Relaxed point defects in CuGaGeTe4 (I-4)

Each is one defect in a periodic cell, named by the atoms that it adds and removes. Nearby atoms may have rearranged, and its site needn't be the most stable one. Unless it was free, the lattice is the bulk crystal's, which may come from another functional.

One Te vacancy (Cu9Ga9Ge9Te35), relaxed in r2SCAN+rVV10:
62
Lattice="0 0 11.6682 8.8368 8.8368 -5.8341 -8.8368 8.8368 5.8341" pbc="T T T"
Cu 8.515 8.55 -5.532
Te 7.26 10.265 -4.234
Te 7.189 7.467 -1.522
Te 4.571 10.225 -1.508
Ge 2.605 2.65 -0.331
Cu 0.053 5.9 0.017
Cu 5.855 5.885 0.019
Ge 2.942 8.844 0.006
Ge 2.935 14.71 0.01
Te 1.676 4.495 1.435
Te -1.541 7.243 1.531
Te 1.568 10.456 1.539
Te -1.558 13.127 1.541
Te 4.314 7.251 1.562
Te 4.34 13.128 1.552
Ga 0.082 3.054 2.882
Ga 0.019 8.841 2.937
Ga 5.874 8.882 2.91
Ga -0.021 14.755 2.937
Te -1.578 4.525 4.319
Te 4.27 4.523 4.28
Te 1.622 7.257 4.308
Te -1.592 10.425 4.293
Te 4.274 10.434 4.31
Te 1.613 13.203 4.311
Te -4.247 7.29 4.357
Te -4.369 13.124 4.38
Ge -0.032 0.056 5.798
Cu 2.942 2.947 5.815
Ge 5.87 5.878 5.842
Cu 2.949 8.838 5.841
Ge 0.006 11.803 5.839
Cu -2.902 2.95 5.866
Ge 0.016 5.894 5.868
Cu -2.922 8.896 5.879
Te -4.572 10.251 7.29
Te -1.323 1.643 7.431
Te 1.42 4.298 7.4
Te -7.245 7.528 7.391
Te -1.368 7.512 7.387
Te 4.53 7.512 7.378
Te 1.38 10.185 7.376
Te -1.379 13.401 7.371
Te 1.285 16.048 7.368
Ga -3.002 11.779 8.685
Ga -2.904 5.883 8.771
Ga 3.004 5.887 8.798
Ga 2.965 11.775 8.758
Te -1.286 4.31 10.146
Te -4.524 7.457 10.147
Te 1.349 7.487 10.114
Te -7.218 10.217 10.097
Te -1.345 10.259 10.097
Te 1.344 13.359 10.115
Te -1.372 16.097 10.102
Ge -2.9 8.854 11.648
Ge -2.942 2.974 11.662
Cu -5.881 5.924 11.7
Cu 0 11.797 11.66
Te -4.311 4.563 13.229
Te -4.313 10.48 13.212
Ga -5.658 8.553 14.278
